Relaxed crystal structures

GdHf3H8 (Pm-3m), relaxed in r2SCAN:
{"group": "Pm-3m", "cell": {"a": 4.83}, "sites": [["Gd", "1a", 0, 0, 0], ["Hf", "3c", 0, 0.5, 0.5], ["H", "8g", 0.2655, 0.2655, 0.2655]]}

GdMgOsH6 (F-43m), relaxed in r2SCAN:
{"group": "F-43m", "cell": {"a": 6.982}, "sites": [["Os", "4a", 0, 0, 0], ["Gd", "4c", 0.25, 0.25, 0.25], ["Mg", "4d", 0.75, 0.75, 0.75], ["H", "24f", 0.2478, 0, 0]]}

GdOsH6 (R3m), relaxed in r2SCAN:
{"group": "R3m", "cell": {"a": 5.044, "c": 11.729}, "sites": [["Gd", "3a", 0, 0, 0], ["Os", "3a", 0, 0, 0.2623], ["H", "9b", 0.177, 0.823, 0.3202], ["H", "9b", 0.1818, 0.8182, 0.8374]]}

GdTa3H8 (Pm-3m), relaxed in r2SCAN:
{"group": "Pm-3m", "cell": {"a": 4.672}, "sites": [["Gd", "1a", 0, 0, 0], ["Ta", "3c", 0, 0.5, 0.5], ["H", "8g", 0.2702, 0.2702, 0.2702]]}

GdReH9 (P-6m2), relaxed in r2SCAN:
{"group": "P-6m2", "cell": {"a": 4.634, "c": 4.492}, "sites": [["Re", "1a", 0, 0, 0], ["Gd", "1d", "1/3", "2/3", 0.5], ["H", "3j", 0.2072, 0.7928, 0], ["H", "6n", 0.8472, 0.1528, 0.2703]]}

LiGdIrH6 (F-43m), relaxed in r2SCAN:
{"group": "F-43m", "cell": {"a": 6.98}, "sites": [["Ir", "4a", 0, 0, 0], ["Gd", "4c", 0.25, 0.25, 0.25], ["Li", "4d", 0.75, 0.75, 0.75], ["H", "24f", 0.2437, 0, 0]]}

GdH2 (Fm-3m), relaxed in r2SCAN:
{"group": "Fm-3m", "cell": {"a": 5.286}, "sites": [["Gd", "4a", 0, 0, 0], ["H", "8c", 0.25, 0.25, 0.25]]}

GdTi3H8 (Pm-3m), relaxed in r2SCAN:
{"group": "Pm-3m", "cell": {"a": 4.669}, "sites": [["Gd", "1a", 0, 0, 0], ["Ti", "3c", 0, 0.5, 0.5], ["H", "8g", 0.2708, 0.2708, 0.2708]]}
